Relaxed crystal structures

Ba4Cu2O7 (P21/c), relaxed in r2SCAN+U:
{"group": "P2_1/c", "cell": {"a": 7.02, "b": 5.732, "c": 11.364, "beta": 113.93}, "sites": [["Ba", "4e", 0.2869, 0.235, 0.2052], ["Ba", "4e", 0.2867, 0.7401, 0.4385], ["Cu", "4e", 0.0002, 0.2537, 0.3845], ["O", "2a", 0, 0, 0], ["O", "4e", 0.0001, 0.4812, 0.7775], ["O", "4e", 0.2949, 0.7388, 0.1851], ["O", "4e", 0.2954, 0.2421, 0.4622]]}

Ba4Ag2O7 (P21/c), relaxed in r2SCAN+U:
{"group": "P2_1/c", "cell": {"a": 7.185, "b": 5.878, "c": 11.63, "beta": 114.05}, "sites": [["Ba", "4e", 0.2885, 0.2205, 0.2065], ["Ba", "4e", 0.2888, 0.7318, 0.4389], ["Ag", "4e", 0.0006, 0.2319, 0.3881], ["O", "2a", 0, 0, 0], ["O", "4e", 0.0008, 0.5145, 0.7747], ["O", "4e", 0.3122, 0.7229, 0.1893], ["O", "4e", 0.3133, 0.233, 0.4665]]}

Ca4Cu2O7 (P21/c), relaxed in r2SCAN+U:
{"group": "P2_1/c", "cell": {"a": 6.412, "b": 5.277, "c": 10.168, "beta": 113.51}, "sites": [["Ca", "4e", 0.29, 0.2049, 0.2085], ["Ca", "4e", 0.2911, 0.7191, 0.4406], ["Cu", "4e", 0.0017, 0.2276, 0.3885], ["O", "2a", 0, 0, 0], ["O", "4e", 0.004, 0.5408, 0.7848], ["O", "4e", 0.3199, 0.7186, 0.19], ["O", "4e", 0.3227, 0.2383, 0.469]]}

Ca4Ag2O7 (P21/c), relaxed in r2SCAN+U:
{"group": "P2_1/c", "cell": {"a": 6.504, "b": 5.855, "c": 10.101, "beta": 113.86}, "sites": [["Ca", "4e", 0.2983, 0.1472, 0.228], ["Ca", "4e", 0.2832, 0.6689, 0.426], ["Ag", "4e", 0.0066, 0.2054, 0.4039], ["O", "2a", 0, 0, 0], ["O", "4e", 0.0043, 0.5717, 0.7958], ["O", "4e", 0.3331, 0.7306, 0.192], ["O", "4e", 0.3444, 0.256, 0.4761]]}

Ra4Ag2O7 (P21/c), relaxed in r2SCAN+U:
{"group": "P2_1/c", "cell": {"a": 7.364, "b": 6.003, "c": 11.903, "beta": 113.96}, "sites": [["Ra", "4e", 0.2879, 0.2259, 0.206], ["Ra", "4e", 0.288, 0.7347, 0.4386], ["Ag", "4e", 0.0004, 0.2386, 0.387], ["O", "2a", 0, 0, 0], ["O", "4e", 0.0003, 0.503, 0.775], ["O", "4e", 0.3051, 0.7288, 0.1881], ["O", "4e", 0.3059, 0.2348, 0.4644]]}
